Relaxed structures from a DFT study of interstitial H in a stack of amorphous HfO2 and amorphous SiO2 between TiN(001) electrodes with 1.7 more O per nm²

They can include metastable forms and reference structures, such as a clean host or a free molecule. Learned potentials proposed many of the starting structures, and made any amorphous part.

A periodic cell (HHf35N65O122Si24Ti65, net moment 1 μB), relaxed in r2SCAN:
312
Lattice="10.79 0 0 0 10.79 0 -0.2897 2.055 31.5144" pbc="T T T"
N 10.559 1.129 -0.002
N 5.531 4.41 0.028
N 0.562 7.717 0.015
N 8.857 9.406 0.042
N 2.24 10.218 0.043
N 6.38 0.286 0.053
N 3.927 1.937 0.059
N 8.052 2.734 0.111
N 9.696 5.27 0.082
Ti 0.998 5.687 0.145
N 7.182 6.873 0.076
N 4.681 8.544 0.065
Ti 4.308 10.622 0.086
Ti 5.957 2.324 0.174
Ti 3.481 4.008 0.151
Ti 5.112 6.485 0.151
Ti 2.641 8.135 0.15
N 8.47 0.681 2.107
Ti 10.543 1.091 2.085
N 1.807 1.508 2.09
Ti 3.856 1.899 2.14
N 5.973 2.332 2.137
Ti 8.104 2.742 2.125
N 10.123 3.169 2.092
Ti 1.367 3.531 2.137
N 3.471 3.995 2.128
N 7.626 4.819 2.112
Ti 9.661 5.241 2.13
N 0.972 5.659 2.114
Ti 3.049 6.072 2.133
N 5.137 6.491 2.128
Ti 7.241 6.916 2.128
N 9.279 7.326 2.097
Ti 0.514 7.767 2.144
N 2.628 8.157 2.124
N 6.804 8.98 2.099
Ti 8.87 9.404 2.117
N 0.147 9.82 2.08
Ti 2.201 10.266 2.12
N 4.307 10.639 2.127
Ti 6.41 0.257 2.152
Ti 5.592 4.418 2.17
Ti 4.738 8.582 2.16
N 10.533 1.099 4.242
Ti 5.968 2.325 4.229
N 1.389 3.579 4.237
Ti 3.461 3.998 4.231
N 5.552 4.412 4.247
N 9.694 5.244 4.236
Ti 0.988 5.668 4.215
Ti 5.125 6.491 4.224
N 0.565 7.744 4.233
Ti 2.636 8.152 4.238
Ti 6.812 8.988 4.238
N 8.873 9.397 4.227
Ti 8.458 0.684 4.301
Ti 1.815 1.507 4.3
N 3.879 1.923 4.264
N 8.043 2.75 4.255
Ti 10.109 3.161 4.284
Ti 7.631 4.82 4.277
N 3.055 6.077 4.256
N 7.215 6.901 4.25
Ti 9.284 7.318 4.273
N 4.728 8.566 4.251
Ti 0.151 9.821 4.259
N 2.224 10.234 4.264
Ti 4.303 10.645 4.252
N 6.389 11.048 4.252
Ti 1.364 3.59 6.348
N 3.459 4.005 6.333
Ti 5.549 4.418 6.322
Ti 9.689 5.247 6.327
N 5.14 6.49 6.333
Ti 0.57 7.746 6.327
N 2.652 8.156 6.349
Ti 4.744 8.561 6.336
Ti 8.884 9.386 6.336
N 8.456 0.676 6.383
Ti 10.533 1.085 6.377
N 1.803 1.513 6.389
Ti 3.878 1.935 6.421
N 5.959 2.331 6.352
Ti 8.024 2.759 6.397
N 10.098 3.166 6.396
N 7.62 4.823 6.373
N 0.977 5.669 6.355
Ti 3.076 6.081 6.401
Ti 7.199 6.896 6.393
N 9.289 7.316 6.383
N 6.811 8.978 6.397
N 0.157 9.813 6.384
Ti 2.225 10.224 6.414
N 4.307 10.637 6.377
Ti 6.387 11.031 6.352
Ti 8.428 0.638 8.446
Ti 1.751 1.563 8.445
Ti 5.934 2.341 8.432
Ti 10.108 3.219 8.447
Ti 3.444 4.024 8.381
N 5.524 4.416 8.374
N 9.698 5.234 8.417
Ti 0.924 5.689 8.444
Ti 5.162 6.501 8.404
N 0.577 7.743 8.439
Ti 2.661 8.152 8.425
N 4.769 8.575 8.41
N 8.893 9.383 8.417
Ti 4.372 10.57 8.392
N 3.857 1.917 8.544
N 1.352 3.62 8.457
Ti 7.61 4.778 8.455
N 3.068 6.081 8.535
N 7.228 6.894 8.548
Ti 9.342 7.307 8.469
Ti 6.841 9.033 8.547
Ti 0.125 9.754 8.467
N 6.372 11.04 8.477
N 10.531 1.096 8.558
N 8.019 2.739 8.613
N 2.267 10.224 8.71
O 2.903 8.069 10.449
O 5.836 2.475 10.479
O 7.581 4.761 10.502
O 5.193 6.449 10.536
O 9.236 7.106 10.54
O 0.196 9.891 10.486
O 8.517 11.47 10.493
O 1.669 1.906 10.602
O 3.131 4.018 10.57
O 1.013 5.803 10.572
O 7.148 8.898 10.607
Hf 3.857 2.093 10.692
O 10.088 3.04 10.69
Hf 3.262 6.108 10.69
Hf 7.183 6.785 10.733
Hf 7.777 2.759 10.929
Hf 2.158 9.791 11.044
Hf 10.593 0.996 11.097
O 3.966 10.835 11.219
Hf 1.028 3.935 11.396
Hf 10.482 7.06 12.037
Hf 7.91 10.136 12.037
O 1.381 8.177 12.396
O 6.819 1.135 12.479
O 1.316 11.09 12.504
O 10.492 5.037 12.633
O 2.635 5.504 12.629
O 9.434 1.092 12.728
O 3.871 2.147 12.747
O 9.373 8.805 12.746
O 7.156 6.657 12.845
O 7.974 3.471 12.852
O 6.11 9.507 12.939
O 5.098 4.472 13.162
Hf 4.927 11.187 13.198
O 1.4 3.141 13.444
Hf 6.852 4.836 13.822
Hf 2.313 7.168 13.849
O 4.166 7.706 13.844
Hf 3.389 3.914 13.972
Hf 8.05 1.751 14.1
O 10.492 6.975 14.191
Hf 6.126 7.911 14.181
Hf 1.832 1.059 14.303
O 3.35 10.379 14.278
O 8.22 10.404 14.405
Hf 10.64 4.732 14.625
Hf 9.818 8.984 14.76
O 5.952 11.637 14.941
O 1.796 5.485 15.04
O 0.207 10.729 15.004
O 3.513 2.097 15.096
O 9.674 2.935 15.058
O 6.771 3.236 15.187
O 6.069 6.166 15.232
O 1.733 8.386 15.39
O 8.553 5.19 15.49
O 8.002 8.121 15.474
O 4.205 4.267 15.823
O 5.522 9.088 15.785
Hf 3.532 9.22 16.103
O 8.19 1.455 16.244
O 1.268 2.028 16.222
Hf 5.107 2.296 16.269
Hf 7.131 10.321 16.265
O 3.479 7.053 16.52
Hf 10.251 1.125 16.557
O -0.047 5.324 16.75
O 10.32 7.902 16.699
Hf 8.206 3.502 16.786
Hf 1.404 6.818 16.816
Hf 5.006 5.743 16.87
Hf 8.627 6.721 16.903
O 9.187 10.108 16.936
O 3.131 10.887 16.966
O 6.217 3.929 17.521
O 6.078 11.599 17.528
O 9.877 2.786 17.737
O 6.728 6.791 17.708
Hf 2.234 1.593 17.985
O 4.093 2.566 18.115
O 0.506 11.078 18.121
O 1.48 8.474 18.184
O 6.996 9.366 18.166
O 8.67 4.98 18.27
Hf 10.31 9.225 18.401
O 4.142 9.002 18.529
Hf 0.065 4.311 18.599
O 1.606 5.8 18.628
O 4.473 6.241 18.768
O 9.138 7.475 18.988
O 7.524 2.161 19.15
O 1.493 3.124 19.077
Hf 5.747 7.961 19.07
Hf 5.798 3.106 19.317
Hf 7.035 11.021 19.336
Hf 2.527 9.197 19.715
O 9.009 10.358 19.922
O 2.731 11.338 19.877
Hf 2.943 5.755 20.113
Hf 8.412 5.945 20.126
O 5.332 12.034 20.152
O 0.452 9.307 20.379
O 7.028 4.343 20.558
O 4.572 4.507 20.637
O 10.155 4.793 20.551
O 6.306 6.7 20.637
O 6.307 9.409 20.617
O 3.066 7.607 20.704
Si 3.923 11.719 20.902
Si 10.02 10.048 21.182
Si 5.878 5.258 21.29
H 8.503 2.286 21.583
O 1.721 5.147 21.573
O 4.138 10.27 21.638
O 3.74 2.154 21.939
O -0.183 11.328 21.937
Si 0.296 4.546 21.957
O 8.413 6.244 22.046
Si 5.685 9.832 22.046
O 0.402 2.978 22.298
O 9.296 9.088 22.273
O 6.523 11.142 22.525
O 5.751 5.209 22.881
Si 0.453 1.551 23.014
O 5.64 8.744 23.225
O 10.367 5.188 23.258
O 1.982 11.902 23.358
Si 3.371 1.904 23.529
O 6.556 2.808 23.522
Si 8.929 5.898 23.525
O 0.65 8.485 23.608
Si 9.822 8.663 23.763
Si 6.226 12.051 23.859
O 3.193 9.213 24.033
Si 6.409 4.327 24.092
O 4.624 11.862 24.144
O 7.877 4.964 24.346
O 9.133 7.306 24.285
O 10.49 12.216 24.436
O 3.201 3.208 24.459
Si 4.62 8.575 24.472
Si 1.762 8.899 24.717
O 4.336 7.016 24.793
O 9.542 9.821 24.846
O 7.099 11.488 25.053
O 5.412 4.287 25.371
Si -0.221 10.93 25.449
O 1.243 10.224 25.463
Si 3.862 3.934 25.773
O 1.963 7.672 25.76
O 5.148 9.205 25.867
Si 3.298 6.801 26.047
O 2.974 5.248 26.074
Si 7.17 11.588 26.678
O 10.255 11.367 26.936
O 7.88 2.216 26.967
O 3.771 3.135 27.159
O 7.878 10.214 27.156
O 5.636 11.737 27.193
O 4.011 7.384 27.39
Si 4.926 8.735 27.433
O 8.215 4.816 27.595
O 8.677 7.503 27.617
O 1.707 12.452 27.635
O 10.188 3.023 27.834
Si 8.587 3.274 27.984
Si 0.127 12.376 28.027
Si 7.914 8.888 28.117
O 6.325 8.477 28.155
O 4.169 9.903 28.287
Si 2.836 2.559 28.37
Si 8.537 6.128 28.533
Si 5.005 11.284 28.615
O 3.933 12.4 29.209
O 2.095 3.526 29.405
O 9.8 5.645 29.448
O 8.093 2.916 29.476
O 8.673 9.292 29.479
O -0.08 11.805 29.498
O 7.34 6.503 29.563
O 6.24 11.061 29.587
Ti 8.146 2.765 31.295
Ti 1.61 3.576 31.273
Ti 9.887 5.267 31.273
Ti 8.953 9.35 31.291
Ti -0.136 11.847 31.344
Ti 7.287 6.844 31.372
Ti 6.501 11.06 31.448
N 1.13 5.638 31.511
N 2.765 8.129 31.499

A periodic cell (HHf35N65O122Si24Ti65), relaxed in r2SCAN:
312
Lattice="10.79 0 0 0 10.79 0 -0.2897 2.055 31.5144" pbc="T T T"
N 6.374 0.301 0.045
N 10.55 1.148 -0.001
N 5.525 4.426 0.02
N 0.558 7.732 0.012
N 8.852 9.422 0.037
N 2.24 10.235 0.045
N 3.923 1.953 0.051
N 8.047 2.749 0.103
Ti 3.475 4.025 0.146
N 9.69 5.283 0.074
Ti 0.991 5.702 0.14
Ti 5.107 6.501 0.147
N 7.175 6.888 0.067
Ti 2.633 8.152 0.148
N 4.675 8.56 0.057
Ti 4.303 10.637 0.088
Ti 5.951 2.34 0.168
Ti 6.402 0.274 2.146
N 8.461 0.698 2.1
Ti 10.535 1.112 2.085
N 1.801 1.525 2.083
Ti 3.852 1.917 2.134
N 5.966 2.349 2.131
Ti 8.095 2.758 2.118
N 10.116 3.186 2.085
Ti 1.36 3.549 2.131
N 3.464 4.012 2.121
N 7.619 4.834 2.103
Ti 9.654 5.255 2.126
N 0.965 5.675 2.109
Ti 3.043 6.088 2.126
N 5.13 6.507 2.121
Ti 7.232 6.931 2.119
N 9.272 7.342 2.087
Ti 0.508 7.781 2.139
N 2.622 8.174 2.119
N 6.797 8.996 2.094
Ti 8.86 9.42 2.115
N 0.141 9.837 2.078
Ti 2.198 10.282 2.116
N 4.301 10.656 2.124
Ti 5.584 4.434 2.164
Ti 4.731 8.599 2.155
N 10.524 1.116 4.239
Ti 5.959 2.342 4.221
N 8.034 2.767 4.25
N 1.38 3.596 4.23
Ti 3.452 4.013 4.224
N 5.543 4.428 4.239
N 9.684 5.26 4.227
Ti 0.98 5.684 4.211
N 3.047 6.093 4.249
Ti 5.116 6.507 4.213
N 7.205 6.917 4.243
N 0.556 7.76 4.226
Ti 2.627 8.169 4.231
N 4.718 8.583 4.243
Ti 6.803 9.004 4.23
N 8.864 9.414 4.22
Ti 0.143 9.839 4.249
Ti 4.293 10.664 4.246
N 6.38 11.065 4.245
Ti 8.448 0.701 4.295
Ti 1.807 1.525 4.292
N 3.871 1.94 4.26
Ti 10.1 3.178 4.277
Ti 7.621 4.837 4.268
Ti 9.275 7.335 4.261
N 2.216 10.251 4.261
N 5.947 2.348 6.344
Ti 1.354 3.607 6.342
N 3.448 4.022 6.324
Ti 5.538 4.433 6.312
Ti 9.676 5.264 6.314
N 0.967 5.686 6.344
N 5.129 6.507 6.321
Ti 0.562 7.765 6.319
N 2.642 8.174 6.339
Ti 4.73 8.579 6.325
Ti 8.876 9.404 6.326
Ti 6.376 11.051 6.345
N 8.444 0.693 6.375
Ti 10.521 1.102 6.372
N 1.792 1.53 6.381
Ti 3.869 1.952 6.42
Ti 8.012 2.776 6.399
N 10.087 3.183 6.386
N 7.608 4.84 6.359
Ti 3.069 6.101 6.394
Ti 7.185 6.911 6.389
N 9.278 7.333 6.369
N 6.8 8.996 6.383
N 0.145 9.831 6.373
Ti 2.214 10.241 6.415
N 4.297 10.655 6.369
Ti 8.413 0.649 8.434
Ti 1.738 1.586 8.435
Ti 5.916 2.358 8.423
Ti 10.097 3.238 8.43
Ti 3.435 4.039 8.368
N 5.512 4.434 8.37
Ti 7.595 4.803 8.434
N 9.685 5.253 8.407
Ti 0.908 5.709 8.419
Ti 5.151 6.518 8.391
Ti 9.331 7.327 8.446
N 0.567 7.76 8.432
Ti 2.654 8.169 8.411
N 4.756 8.591 8.401
N 8.881 9.4 8.409
Ti 4.366 10.589 8.381
N 3.842 1.933 8.541
N 1.338 3.639 8.463
N 3.055 6.099 8.515
N 7.217 6.913 8.534
Ti 6.826 9.047 8.511
Ti 0.109 9.767 8.454
N 6.36 11.058 8.471
N 10.517 1.112 8.563
N 8.005 2.757 8.608
N 2.256 10.244 8.723
O 8.5 0.693 10.494
O 5.817 2.493 10.495
O 7.572 4.789 10.504
O 5.181 6.466 10.54
O 9.223 7.127 10.524
O 2.9 8.089 10.451
O 0.17 9.894 10.482
O 1.65 1.93 10.6
O 3.116 4.036 10.57
O 1 5.825 10.568
Hf 3.253 6.124 10.649
O 7.134 8.918 10.604
Hf 3.842 2.118 10.674
O 10.07 3.055 10.68
Hf 7.166 6.809 10.698
Hf 7.766 2.799 10.869
Hf 2.153 9.819 10.989
Hf 10.574 1.002 11.061
O 3.97 10.857 11.222
Hf 1.012 3.943 11.344
Hf 10.481 7.057 11.992
Hf 7.903 10.131 12.011
O 1.36 8.202 12.373
O 6.807 1.121 12.486
O 1.311 11.113 12.479
O 10.481 5.039 12.605
O 2.663 5.532 12.627
O 9.445 1.068 12.729
O 9.36 8.792 12.739
O 3.81 2.156 12.761
O 7.977 3.46 12.832
O 7.138 6.668 12.839
O 6.09 9.5 12.939
Hf 4.932 11.205 13.15
O 5.104 4.464 13.173
O 1.372 3.188 13.473
Hf 6.872 4.839 13.788
Hf 2.276 7.172 13.803
Hf 3.39 3.934 13.976
O 4.125 7.781 13.961
Hf 8.067 1.74 14.063
O 10.548 6.969 14.17
Hf 6.133 7.913 14.177
O 3.333 10.409 14.239
Hf 1.824 1.092 14.253
O 8.212 10.385 14.409
Hf -0.093 4.704 14.576
Hf 9.831 8.974 14.721
O 9.695 2.937 15.045
O 1.841 5.488 15.037
O 0.212 10.719 14.979
O 5.927 11.626 14.951
O 3.501 2.113 15.121
O 6.785 3.237 15.165
O 6.08 6.163 15.235
O 1.719 8.361 15.393
O 8.571 5.192 15.452
O 8.025 8.091 15.451
O 4.227 4.276 15.84
O 5.562 9.071 15.811
Hf 3.547 9.204 15.94
O 8.208 1.452 16.209
O 1.282 1.98 16.236
Hf 5.127 2.307 16.25
Hf 7.137 10.335 16.262
Hf 10.259 1.085 16.546
O 3.508 7.09 16.583
Hf 8.242 3.505 16.715
O -0.015 5.287 16.72
O 10.334 7.883 16.707
Hf 1.426 6.808 16.807
Hf 5.023 5.752 16.87
Hf 8.645 6.709 16.856
O 9.184 10.09 16.948
O 3.156 10.765 16.998
O 6.26 3.897 17.524
O 6.122 11.634 17.55
O 9.868 2.744 17.718
O 6.773 6.735 17.745
Hf 2.27 1.514 17.964
O 4.103 2.527 18.108
O 0.513 11.028 18.116
O 8.72 4.951 18.248
O 6.996 9.349 18.161
O 1.46 8.401 18.258
Hf 10.314 9.205 18.405
Hf 0.084 4.251 18.549
O 1.629 5.723 18.61
O 4.485 6.224 18.8
O 4.184 8.992 18.767
O 9.13 7.471 18.996
O 1.472 3.032 19.072
Hf 5.795 7.952 19.095
O 7.557 2.103 19.271
Hf 5.832 3.042 19.297
Hf 7.029 10.99 19.35
Hf 2.506 9.118 19.783
O 9.001 10.357 19.927
O 2.701 11.284 19.911
Hf 8.371 5.931 20.047
Hf 2.971 5.678 20.07
O 5.318 11.979 20.147
O 0.425 9.307 20.437
O 10.162 4.74 20.547
O 7.053 4.304 20.556
O 4.596 4.432 20.624
O 6.315 6.654 20.641
O 6.364 9.364 20.657
O 2.917 7.475 20.775
Si 3.918 11.663 20.897
Si 10.004 10.088 21.181
Si 5.887 5.201 21.271
O 1.789 4.892 21.577
O 4.157 10.232 21.666
O -0.185 11.455 21.843
O 3.737 2.111 21.933
Si 0.284 4.648 21.913
O 8.459 6.286 21.972
Si 5.709 9.805 22.061
O 9.284 9.241 22.361
O 6.544 11.122 22.533
O 0.14 3.069 22.759
O 5.764 5.179 22.866
Si 0.441 12.202 23.094
O 10.409 5.328 23.226
O 5.653 8.728 23.248
O 1.985 11.915 23.359
Si 3.407 1.899 23.524
O 6.59 2.778 23.507
Si 8.9 5.959 23.465
H 10.558 3.412 23.6
O 0.619 8.489 23.632
Si 9.795 8.69 23.81
Si 6.248 12.025 23.866
O 3.18 9.179 24.032
Si 6.431 4.298 24.067
O 4.64 11.848 24.147
O 7.924 4.93 24.259
O 9.055 7.339 24.263
O 3.218 3.198 24.452
Si 4.619 8.562 24.484
O 10.467 12.083 24.486
Si 1.761 8.855 24.734
O 4.347 7 24.802
O 9.538 9.746 24.988
O 7.115 11.475 25.063
O 5.445 4.263 25.351
O 1.263 10.178 25.508
Si -0.215 10.838 25.574
O 1.953 7.611 25.747
Si 3.896 3.914 25.776
O 5.126 9.207 25.872
O 3.001 5.223 26.066
Si 3.312 6.779 26.058
Si 7.167 11.59 26.698
O 7.883 2.224 26.953
O 10.272 11.343 27.023
O 3.8 3.12 27.155
O 7.874 10.218 27.168
O 5.627 11.737 27.187
O 4.002 7.385 27.395
Si 4.919 8.741 27.446
O 8.211 4.824 27.579
O 8.672 7.508 27.609
O 1.711 12.485 27.611
O 10.185 3.035 27.797
Si 8.583 3.284 27.985
O 6.32 8.479 28.15
Si 7.913 8.888 28.133
Si 0.146 12.413 28.067
O 4.16 9.909 28.287
Si 2.843 2.572 28.376
Si 8.533 6.133 28.536
Si 5.005 11.289 28.622
O 3.929 12.403 29.206
O 2.099 3.544 29.392
O 9.796 5.646 29.439
O 8.095 2.92 29.468
O 8.678 9.299 29.48
O -0.052 11.855 29.529
O 7.331 6.513 29.553
O 6.246 11.067 29.577
Ti 8.142 2.779 31.304
Ti 1.608 3.593 31.294
Ti 9.88 5.277 31.28
Ti 8.951 9.365 31.306
Ti 7.283 6.86 31.373
Ti -0.143 11.869 31.385
N 1.125 5.655 31.505
N 2.758 8.145 31.491
Ti 6.498 11.075 31.456

A periodic cell (HHf35N65O122Si24Ti65, net moment 1 μB), relaxed in r2SCAN:
312
Lattice="10.79 0 0 0 10.79 0 -0.2897 2.055 31.5144" pbc="T T T"
N 5.53 4.411 0.026
N 0.56 7.717 0.013
N 8.856 9.406 0.04
N 2.238 10.218 0.04
N 6.378 0.286 0.051
N 3.925 1.937 0.057
N 8.051 2.735 0.109
Ti 3.48 4.008 0.149
N 9.694 5.27 0.08
Ti 0.996 5.687 0.142
Ti 5.111 6.485 0.149
N 7.18 6.873 0.074
Ti 2.64 8.135 0.148
N 4.679 8.544 0.063
Ti 4.306 10.622 0.084
Ti 5.955 2.324 0.172
Ti 6.408 0.257 2.15
N 8.468 0.681 2.105
Ti 10.542 1.091 2.083
N 1.805 1.508 2.088
Ti 3.854 1.899 2.138
N 5.971 2.332 2.135
Ti 8.103 2.742 2.123
N 10.121 3.169 2.09
Ti 1.365 3.531 2.135
N 3.47 3.995 2.125
N 7.625 4.819 2.11
Ti 9.66 5.241 2.128
N 0.971 5.659 2.112
Ti 3.047 6.072 2.13
N 5.136 6.492 2.126
Ti 7.239 6.916 2.126
N 9.278 7.326 2.095
Ti 0.512 7.767 2.142
N 2.627 8.157 2.121
N 6.803 8.98 2.097
Ti 8.868 9.404 2.115
N 0.145 9.82 2.077
Ti 2.2 10.266 2.118
N 4.305 10.639 2.125
Ti 5.59 4.418 2.167
Ti 4.736 8.583 2.158
N 10.531 1.099 4.239
Ti 5.966 2.325 4.227
N 1.388 3.58 4.234
Ti 3.459 3.998 4.228
N 5.55 4.412 4.245
N 9.692 5.244 4.234
Ti 0.986 5.668 4.213
Ti 5.123 6.491 4.222
N 7.213 6.901 4.248
N 0.563 7.744 4.231
Ti 2.635 8.152 4.236
N 4.726 8.566 4.249
Ti 6.81 8.988 4.236
N 8.871 9.397 4.225
Ti 4.301 10.645 4.249
N 6.387 11.048 4.25
Ti 8.456 0.684 4.299
Ti 1.813 1.507 4.298
N 3.878 1.923 4.262
N 8.041 2.75 4.252
Ti 10.107 3.161 4.282
Ti 7.63 4.82 4.275
N 3.054 6.077 4.254
Ti 9.283 7.318 4.271
Ti 0.149 9.821 4.257
N 2.222 10.234 4.262
N 5.957 2.331 6.35
Ti 1.363 3.59 6.346
N 3.457 4.005 6.331
Ti 5.548 4.418 6.32
Ti 9.687 5.247 6.324
N 5.138 6.49 6.331
Ti 0.568 7.746 6.325
N 2.651 8.156 6.347
Ti 4.742 8.561 6.334
Ti 8.882 9.386 6.334
N 8.454 0.676 6.381
Ti 10.531 1.085 6.375
N 1.801 1.513 6.386
Ti 3.876 1.935 6.419
Ti 8.023 2.759 6.395
N 10.097 3.166 6.394
N 7.618 4.823 6.371
N 0.976 5.669 6.353
Ti 3.075 6.082 6.399
Ti 7.197 6.896 6.391
N 9.287 7.316 6.381
N 6.809 8.978 6.395
N 0.155 9.813 6.382
Ti 2.223 10.224 6.412
N 4.306 10.637 6.375
Ti 6.386 11.031 6.35
Ti 8.427 0.638 8.444
Ti 1.75 1.563 8.443
Ti 5.933 2.341 8.43
Ti 10.106 3.219 8.445
Ti 3.442 4.024 8.379
N 5.523 4.415 8.371
N 9.697 5.234 8.415
Ti 0.922 5.689 8.442
Ti 5.161 6.501 8.402
N 0.575 7.743 8.437
Ti 2.659 8.152 8.423
N 4.767 8.575 8.408
N 8.892 9.383 8.415
Ti 4.37 10.57 8.39
N 3.855 1.917 8.542
N 1.351 3.62 8.455
Ti 7.608 4.778 8.453
N 3.067 6.081 8.532
N 7.226 6.893 8.546
Ti 9.34 7.307 8.467
Ti 6.84 9.033 8.546
Ti 0.123 9.754 8.465
N 6.371 11.039 8.475
N 10.529 1.096 8.556
N 8.017 2.739 8.61
N 2.265 10.224 8.708
O 2.901 8.069 10.446
O 5.834 2.475 10.477
O 7.58 4.76 10.501
O 5.191 6.449 10.534
O 9.234 7.106 10.538
O 0.194 9.891 10.483
O 8.516 11.47 10.491
O 1.667 1.907 10.6
O 3.13 4.019 10.568
O 1.011 5.802 10.569
O 7.147 8.897 10.606
Hf 3.855 2.094 10.69
O 10.086 3.04 10.688
Hf 3.26 6.108 10.688
Hf 7.181 6.784 10.732
Hf 7.775 2.759 10.928
Hf 2.156 9.791 11.041
Hf 10.591 0.996 11.094
O 3.964 10.835 11.216
Hf 1.026 3.935 11.395
Hf 10.479 7.06 12.037
Hf 7.909 10.136 12.035
O 1.379 8.176 12.393
O 6.817 1.136 12.477
O 1.314 11.09 12.501
O 10.491 5.037 12.632
O 2.633 5.504 12.627
O 9.432 1.093 12.725
O 3.869 2.147 12.744
O 9.372 8.805 12.745
O 7.155 6.656 12.844
O 7.972 3.471 12.851
O 6.109 9.507 12.937
O 5.097 4.471 13.162
Hf 4.926 11.188 13.195
O 1.399 3.141 13.442
Hf 6.851 4.836 13.824
Hf 2.311 7.168 13.847
O 4.164 7.705 13.839
Hf 3.387 3.916 13.97
Hf 8.048 1.751 14.1
O 10.489 6.974 14.19
Hf 6.124 7.911 14.178
Hf 1.831 1.061 14.299
O 3.349 10.38 14.275
O 8.219 10.404 14.402
Hf 10.637 4.73 14.625
Hf 9.818 8.984 14.759
O 5.951 11.637 14.938
O 1.794 5.485 15.037
O 0.207 10.73 15
O 3.512 2.097 15.093
O 9.673 2.932 15.058
O 6.77 3.235 15.189
O 6.068 6.168 15.231
O 1.73 8.387 15.387
O 8.551 5.187 15.492
O 8 8.122 15.472
O 4.201 4.269 15.822
O 5.52 9.087 15.783
Hf 3.53 9.222 16.101
O 8.189 1.453 16.243
O 1.268 2.029 16.218
Hf 5.104 2.296 16.266
Hf 7.13 10.319 16.261
O 3.477 7.055 16.516
Hf 10.25 1.125 16.553
O -0.047 5.322 16.747
O 10.318 7.9 16.697
Hf 8.2 3.497 16.794
Hf 1.402 6.819 16.813
Hf 5.003 5.746 16.868
Hf 8.624 6.72 16.9
O 9.188 10.106 16.93
O 3.132 10.89 16.963
O 6.21 3.936 17.518
O 6.073 11.596 17.522
O 9.879 2.785 17.735
O 6.726 6.794 17.706
Hf 2.232 1.594 17.983
O 4.092 2.568 18.114
O 0.507 11.079 18.118
O 1.481 8.477 18.178
O 6.997 9.37 18.164
O 8.669 4.98 18.269
Hf 10.31 9.225 18.397
O 4.143 9.005 18.527
Hf 0.064 4.312 18.596
O 1.603 5.804 18.628
O 4.471 6.244 18.766
O 9.136 7.476 18.986
O 7.52 2.172 19.122
O 1.495 3.127 19.074
Hf 5.748 7.965 19.068
Hf 5.791 3.114 19.313
Hf 7.037 11.028 19.33
Hf 2.526 9.2 19.712
O 9.01 10.362 19.916
O 2.734 11.341 19.873
Hf 2.941 5.759 20.111
Hf 8.411 5.946 20.124
O 5.337 12.04 20.15
O 0.45 9.307 20.375
O 10.154 4.795 20.548
O 7.027 4.343 20.557
O 4.571 4.511 20.635
O 6.305 6.702 20.636
O 6.31 9.414 20.613
O 3.062 7.61 20.702
Si 3.926 11.722 20.899
Si 10.019 10.05 21.177
Si 5.877 5.26 21.289
H 8.431 2.144 21.445
O 1.72 5.146 21.57
O 4.14 10.273 21.634
O 3.743 2.156 21.936
O -0.179 11.328 21.931
Si 0.294 4.548 21.954
O 8.411 6.245 22.044
Si 5.687 9.833 22.043
O 0.392 2.979 22.294
O 9.294 9.092 22.269
O 6.523 11.143 22.526
O 5.75 5.209 22.88
Si 0.452 1.553 23.01
O 5.64 8.744 23.219
O 10.367 5.191 23.256
O 1.982 11.908 23.355
Si 3.371 1.909 23.525
O 6.561 2.809 23.517
Si 8.928 5.9 23.522
O 0.649 8.486 23.603
Si 9.821 8.666 23.759
Si 6.227 12.053 23.857
O 3.193 9.214 24.027
Si 6.411 4.328 24.09
O 4.624 11.869 24.142
O 7.877 4.967 24.345
O 9.131 7.31 24.281
O 10.489 12.216 24.431
O 3.199 3.213 24.455
Si 4.619 8.576 24.467
Si 1.761 8.9 24.711
O 4.336 7.017 24.788
O 9.542 9.823 24.843
O 7.099 11.489 25.051
O 5.413 4.284 25.368
Si -0.221 10.931 25.445
O 1.243 10.226 25.457
Si 3.863 3.935 25.77
O 1.962 7.673 25.754
O 5.147 9.206 25.862
Si 3.297 6.803 26.043
O 2.975 5.249 26.072
Si 7.17 11.59 26.676
O 10.256 11.368 26.933
O 7.881 2.218 26.965
O 3.769 3.135 27.155
O 7.878 10.215 27.154
O 5.636 11.739 27.191
O 4.009 7.387 27.386
Si 4.926 8.738 27.429
O 8.214 4.816 27.593
O 8.676 7.504 27.615
O 1.707 12.452 27.633
O 10.188 3.023 27.832
Si 8.587 3.275 27.982
Si 0.126 12.376 28.025
Si 7.913 8.889 28.115
O 6.324 8.477 28.151
O 4.169 9.904 28.282
Si 2.836 2.56 28.368
Si 8.537 6.129 28.531
Si 5.005 11.285 28.612
O 3.932 12.402 29.207
O 2.094 3.527 29.402
O 9.799 5.646 29.446
O 8.092 2.917 29.474
O 8.671 9.292 29.477
O -0.082 11.805 29.495
O 7.338 6.504 29.56
O 6.238 11.061 29.585
Ti 8.145 2.766 31.293
Ti 1.609 3.576 31.27
Ti 9.886 5.267 31.271
Ti 8.951 9.35 31.289
Ti -0.137 11.847 31.341
Ti 7.285 6.844 31.37
Ti 6.499 11.06 31.446
N 10.268 3.184 31.51
N 1.128 5.638 31.509
N 2.763 8.129 31.497
